Relaxed structures: Fm-3m Cu(111) on Pmmn RuB2(100)

13 cells of Cu(111) on 4 of RuB2(100), with [13-4] along [010]; the film is strained by +2.5% and +2.1% in the plane and −1.5% along its normal. The learned potential PET-MAD placed the film on the substrate, for up to three pairs of terminations. DFT then relaxed up to 6 Å on each side of the interface, with the rest of the substrate held and the rest of the film rigid, and the same atoms of each slab alone.

The interface (B64Cu78Ru32), relaxed in r2SCAN+rVV10:
174
Lattice="0 9.2898 0 -8.0754 -4.6449 0 0 0 35.84" pbc="T T F"
B -6.589 -0.839 7.03
B -2.551 -0.839 7.03
B -2.553 0.85 7.028
B -6.591 0.85 7.028
B -6.589 3.806 7.03
B -2.551 3.806 7.03
B -6.591 5.495 7.028
B -2.553 5.495 7.028
Ru -4.619 0.003 7.093
Ru -0.581 0.003 7.093
Ru -4.619 4.648 7.093
Ru -0.581 4.648 7.093
Ru -7.42 -2.319 8.283
B -5.455 -1.421 8.318
B -5.457 1.426 8.321
B -1.419 1.426 8.321
Ru -7.42 2.326 8.283
Ru -3.382 2.326 8.283
B -5.455 3.224 8.318
B -1.418 3.224 8.318
B -5.457 6.071 8.321
B -1.419 6.071 8.321
Ru -3.382 6.971 8.283
B -1.418 7.868 8.318
B -6.582 -3.736 9.773
B -6.581 -0.907 9.775
B -2.543 -0.907 9.775
Ru -4.627 0.003 9.838
Ru -0.589 0.003 9.838
B -6.582 0.909 9.773
B -2.544 0.909 9.773
B -6.581 3.738 9.775
B -2.543 3.738 9.775
Ru -4.627 4.648 9.838
Ru -0.589 4.648 9.838
B -2.544 5.554 9.773
Ru -7.458 -2.321 11.202
B -5.495 -1.407 11.213
B -5.497 1.41 11.214
B -1.46 1.41 11.214
Ru -7.458 2.324 11.202
Ru -3.42 2.324 11.202
B -5.495 3.237 11.213
B -1.458 3.237 11.213
B -5.497 6.055 11.214
B -1.46 6.054 11.214
Ru -3.42 6.969 11.202
B -1.458 7.882 11.213
B -6.61 -3.722 12.65
B -6.606 -0.912 12.649
B -2.571 -0.909 12.643
B -6.61 3.734 12.643
B -2.573 5.559 12.64
Ru -4.646 0.007 12.684
Ru -0.61 0.004 12.682
B -6.608 0.921 12.65
B -2.569 0.924 12.656
B -2.573 3.726 12.651
Ru -4.649 4.65 12.666
Ru -0.61 4.643 12.668
Ru -7.479 -2.315 14.018
Ru -7.488 2.325 14.012
Ru -3.447 2.323 14.034
Ru -3.444 6.974 14
B -5.52 -1.396 14.109
B -5.526 1.411 14.112
B -1.489 1.407 14.117
B -5.529 3.237 14.09
B -1.481 3.229 14.097
B -5.519 6.067 14.094
B -1.485 6.061 14.078
B -1.493 7.891 14.102
B -6.635 -3.728 15.523
B -6.648 -0.902 15.54
B -2.63 -0.897 15.536
B -2.591 3.727 15.54
B -6.662 3.751 15.512
Ru -4.679 4.64 15.544
B -2.625 5.529 15.484
Ru -4.702 0.025 15.63
Ru -0.665 0.011 15.606
B -6.654 0.941 15.552
B -2.62 0.925 15.574
Ru -0.629 4.647 15.55
Ru -3.542 6.925 16.729
Ru -7.554 -2.344 16.768
Ru -7.621 2.383 16.764
Ru -3.515 2.363 16.8
B -1.546 6.041 16.838
B -5.581 -1.418 16.971
B -5.614 1.552 16.976
B -1.516 3.217 17.016
B -5.616 3.326 16.985
B -5.589 6.043 17.019
B -1.617 7.809 16.95
B -1.575 1.401 17.055
Cu -0.112 4.425 18.327
Cu -6.69 4.654 18.524
Cu -5.373 0.261 18.558
Cu -1.039 -0.554 18.678
Cu -4.301 5.336 18.683
Cu -6.086 -2.107 18.888
Cu -2.929 1.096 18.912
Cu -4.889 2.826 18.923
Cu -2.461 3.689 18.854
Cu -1.78 6.218 18.854
Cu -3.53 -1.306 18.971
Cu -0.567 1.881 18.963
Cu -7.207 1.966 19.099
Cu -6.55 -0.564 20.721
Cu -7.13 -3.169 20.84
Cu -0.927 3.358 20.84
Cu -7.723 3.659 20.799
Cu -5.281 4.388 20.795
Cu -2.821 5.114 20.835
Cu -4.652 -2.418 20.85
Cu -4.048 0.099 20.881
Cu -1.524 0.762 20.893
Cu -3.385 2.592 20.885
Cu -0.372 5.764 20.898
Cu -2.114 7.632 20.887
Cu -5.817 1.834 20.979
Cu -7.517 -1.676 22.824
Cu -5.073 -0.965 22.853
Cu -2.565 -0.251 22.892
Cu -0.06 0.453 22.875
Cu -6.923 0.802 22.875
Cu -4.392 1.533 22.915
Cu -1.916 2.254 22.862
Cu -6.282 3.334 22.864
Cu -3.811 4.046 22.859
Cu -1.343 4.747 22.896
Cu -5.661 5.82 22.861
Cu -3.183 6.551 22.86
Cu -0.679 7.262 22.866
Cu -6.059 -2.035 24.886
Cu -3.575 -1.32 24.886
Cu -1.09 -0.606 24.886
Cu -7.923 -0.249 24.886
Cu -5.438 0.466 24.886
Cu -2.953 1.181 24.886
Cu -0.469 1.895 24.886
Cu -7.302 2.253 24.886
Cu -4.817 2.967 24.886
Cu -2.332 3.682 24.886
Cu -6.681 4.754 24.886
Cu -4.196 5.468 24.886
Cu -1.711 6.183 24.886
Cu -7.092 -3.112 26.89
Cu -4.607 -2.397 26.89
Cu -6.471 -0.611 26.89
Cu -3.986 0.104 26.89
Cu -1.501 0.819 26.89
Cu -5.85 1.89 26.89
Cu -3.365 2.605 26.89
Cu -0.88 3.32 26.89
Cu -7.713 3.677 26.89
Cu -5.228 4.392 26.89
Cu -2.744 5.106 26.89
Cu -0.259 5.821 26.89
Cu -2.122 7.607 26.89
Cu -7.508 -1.68 28.883
Cu -5.024 -0.965 28.883
Cu -2.539 -0.251 28.883
Cu -0.054 0.464 28.883
Cu -6.887 0.821 28.883
Cu -4.402 1.536 28.883
Cu -1.918 2.251 28.883
Cu -6.266 3.323 28.883
Cu -3.781 4.037 28.883
Cu -1.296 4.752 28.883
Cu -5.645 5.824 28.883
Cu -3.16 6.538 28.883
Cu -0.675 7.253 28.883

The strained slab of Fm-3m Cu(111) alone (Cu78), relaxed in r2SCAN+rVV10:
78
Lattice="0 9.2898 0 -8.0754 -4.6449 0 0 0 23.04" pbc="T T F"
Cu -6.08 -2.018 6.521
Cu -3.595 -1.303 6.521
Cu -1.111 -0.589 6.521
Cu -7.944 -0.231 6.521
Cu -5.459 0.483 6.521
Cu -2.974 1.198 6.521
Cu -0.49 1.912 6.521
Cu -7.323 2.27 6.521
Cu -4.838 2.984 6.521
Cu -2.353 3.699 6.521
Cu -6.701 4.771 6.521
Cu -4.217 5.485 6.521
Cu -1.732 6.2 6.521
Cu -7.118 -3.089 8.514
Cu -4.634 -2.374 8.514
Cu -6.497 -0.588 8.514
Cu -4.012 0.127 8.514
Cu -1.528 0.841 8.514
Cu -5.876 1.913 8.514
Cu -3.391 2.628 8.514
Cu -0.906 3.342 8.514
Cu -7.739 3.7 8.514
Cu -5.255 4.414 8.514
Cu -2.77 5.129 8.514
Cu -0.285 5.844 8.514
Cu -2.149 7.63 8.514
Cu -7.534 -1.659 10.517
Cu -5.05 -0.944 10.517
Cu -2.565 -0.229 10.517
Cu -0.08 0.485 10.517
Cu -6.913 0.843 10.517
Cu -4.428 1.557 10.517
Cu -1.944 2.272 10.517
Cu -6.292 3.344 10.517
Cu -3.807 4.058 10.517
Cu -1.322 4.773 10.517
Cu -5.671 5.845 10.517
Cu -3.186 6.559 10.517
Cu -0.701 7.274 10.517
Cu -6.088 -2.013 12.521
Cu -3.604 -1.299 12.521
Cu -1.119 -0.584 12.521
Cu -7.952 -0.227 12.521
Cu -5.467 0.488 12.521
Cu -2.982 1.203 12.521
Cu -0.498 1.917 12.521
Cu -7.331 2.274 12.521
Cu -4.846 2.989 12.521
Cu -2.361 3.704 12.521
Cu -6.71 4.775 12.521
Cu -4.225 5.49 12.521
Cu -1.74 6.205 12.521
Cu -7.121 -3.09 14.526
Cu -4.636 -2.375 14.526
Cu -6.5 -0.589 14.526
Cu -4.015 0.126 14.526
Cu -1.53 0.84 14.526
Cu -5.879 1.912 14.526
Cu -3.394 2.627 14.526
Cu -0.909 3.341 14.526
Cu -7.742 3.699 14.526
Cu -5.257 4.413 14.526
Cu -2.773 5.128 14.526
Cu -0.288 5.843 14.526
Cu -2.151 7.629 14.526
Cu -7.537 -1.658 16.519
Cu -5.053 -0.943 16.519
Cu -2.568 -0.229 16.519
Cu -0.083 0.486 16.519
Cu -6.916 0.843 16.519
Cu -4.431 1.558 16.519
Cu -1.947 2.272 16.519
Cu -6.295 3.344 16.519
Cu -3.81 4.059 16.519
Cu -1.325 4.774 16.519
Cu -5.674 5.845 16.519
Cu -3.189 6.56 16.519
Cu -0.704 7.275 16.519
